Relaxed surfaces of Cu2SiTe2Se (Cmc21)

Miller indices refer to the conventional cell with roughly a = 12.4 Å, b = 7.1 Å, c = 6.8 Å. A slab's termination, or an adsorbate's site, needn't be the most stable one. Unless it was free, the lattice is the bulk crystal's, which may come from another functional.

A (100) slab (8 Cu, 4 Se, 4 Si and 8 Te atoms), relaxed in r2SCAN:
24
Lattice="6.6955 0 0 0 7.0228 0 0 0 24.4957" pbc="T T F"
Te 0.799 1.302 7.055
Te 4.147 5.721 7.055
Cu 3.128 0.861 7.897
Cu 6.476 6.161 7.897
Si 0.099 2.395 9.157
Se 4.325 2.425 9.209
Se 0.978 4.598 9.209
Si 3.447 4.627 9.157
Cu 3.379 1.222 11.072
Cu 0.031 5.801 11.072
Te 0.842 1.203 11.223
Te 4.189 5.819 11.223
Te 4.189 2.308 13.272
Te 0.842 4.715 13.272
Cu 0.031 2.289 13.423
Cu 3.379 4.733 13.423
Se 0.978 1.087 15.286
Si 3.447 1.116 15.339
Si 0.099 5.907 15.339
Se 4.325 5.936 15.286
Cu 6.476 2.65 16.599
Cu 3.128 4.373 16.599
Te 4.147 2.21 17.44
Te 0.799 4.813 17.44

A (110) slab (8 Cu, 4 Se, 4 Si and 8 Te atoms), relaxed in r2SCAN with the first 8 atoms held:
24
Lattice="6.6955 0 0 0 7.0937 0 0 0 24.5787" pbc="T T F"
Si 0.024 1.201 11.347
Se 4.25 1.181 11.312
Te 0.803 5.925 11.301
Cu 3.349 6.031 11.254
Si 3.371 2.275 13.232
Se 0.902 2.295 13.267
Cu 0.002 4.539 13.325
Te 4.151 4.645 13.278
Te 4.132 1.149 7.045
Se 0.918 5.791 7.023
Si 2.966 6.232 7.741
Cu 6.427 0.529 7.904
Cu 0.004 4.942 9.063
Te 4.172 4.663 9.196
Cu 3.301 2.207 9.278
Te 0.755 2.409 9.29
Te 4.102 1.067 15.288
Cu 6.649 1.269 15.301
Te 0.825 5.907 15.383
Cu 3.352 5.628 15.516
Cu 3.08 2.947 16.674
Si 6.314 4.338 16.838
Te 0.784 2.327 17.533
Se 4.265 4.779 17.556

A (010) slab (12 Cu, 6 Se, 6 Si and 12 Te atoms), relaxed in r2SCAN with the first 12 atoms held:
36
Lattice="6.6955 0 0 0 12.3274 0 0 0 22.6244" pbc="T T F"
Si 3.371 6.164 10.641
Se 0.902 6.164 10.681
Cu 3.349 1.922 10.782
Te 0.803 2.036 10.77
Te 0.803 10.291 10.77
Cu 3.349 10.406 10.782
Cu 0.002 4.242 11.843
Cu 0.002 8.085 11.843
Se 4.25 0 11.943
Te 4.151 4.128 11.854
Te 4.151 8.2 11.854
Si 0.024 0 11.983
Se 0.873 0 7.035
Te 0.65 4.137 7.13
Te 0.65 8.191 7.13
Si 2.91 0 7.852
Cu 3.014 4.156 7.908
Cu 3.014 8.172 7.908
Cu 0.121 1.901 8.314
Te 4.237 2.013 8.303
Te 4.237 10.315 8.303
Cu 0.121 10.427 8.314
Si 0.05 6.164 8.431
Se 4.195 6.164 8.436
Se 0.847 0 14.189
Si 3.398 0 14.193
Te 0.889 4.151 14.321
Cu 3.469 4.263 14.311
Cu 3.469 8.064 14.311
Te 0.889 8.176 14.321
Cu 6.362 2.008 14.716
Cu 6.362 10.319 14.716
Si 6.258 6.164 14.772
Te 3.998 2.027 15.494
Te 3.998 10.301 15.494
Se 4.221 6.164 15.589

A (021) slab (16 Cu, 8 Se, 8 Si and 16 Te atoms), relaxed in r2SCAN with the first 18 atoms held:
48
Lattice="9.7545 0 0 -1.9652 9.5545 0 0 0 26.332" pbc="T T F"
Te 5.182 1.101 11.676
Te 7.755 4.257 11.676
Se 0.573 7.486 11.801
Se 3.68 4.952 12.238
Te 1.172 1.671 12.271
Te 6.388 8.07 12.271
Cu 3.502 2.618 12.848
Cu 5.931 5.597 12.848
Si -1.108 8.856 12.983
Si 1.971 6.346 13.349
Cu 6.682 0.025 13.463
Cu 9.111 3.004 13.463
Te 0.586 4.848 14.786
Te 3.159 8.004 14.786
Se 7.696 1.678 14.91
Se -0.916 8.699 15.347
Te 3.758 2.262 15.38
Te 6.331 5.418 15.38
Te 2.438 0.568 8.296
Te 7.724 7.052 8.296
Si 0.538 7.514 8.455
Se 4.928 3.935 8.566
Se 8.224 1.248 8.973
Te 1.19 4.313 9.037
Te 3.804 7.52 9.037
Cu 4.5 1.713 9.287
Cu 7.018 4.802 9.287
Cu 0.715 1.831 9.734
Cu 6.14 8.486 9.734
Si 3.395 5.185 9.833
Si 6.75 2.449 10.153
Cu -0.503 5.91 10.154
Cu 1.899 8.857 10.154
Cu -1.078 6.329 16.077
Cu 1.373 9.335 16.077
Si 6.037 3.031 16.155
Si 9.08 0.55 16.502
Cu 2.1 3.771 16.587
Cu 4.519 6.738 16.587
Te 0.559 2.183 17.92
Te 5.764 8.567 17.92
Se 3.064 5.455 18.016
Cu 5.841 0.593 18.234
Cu 8.385 3.714 18.234
Si 1.363 6.841 18.296
Se 6.147 2.941 18.391
Te -0.967 6.16 18.662
Te 1.561 9.261 18.662
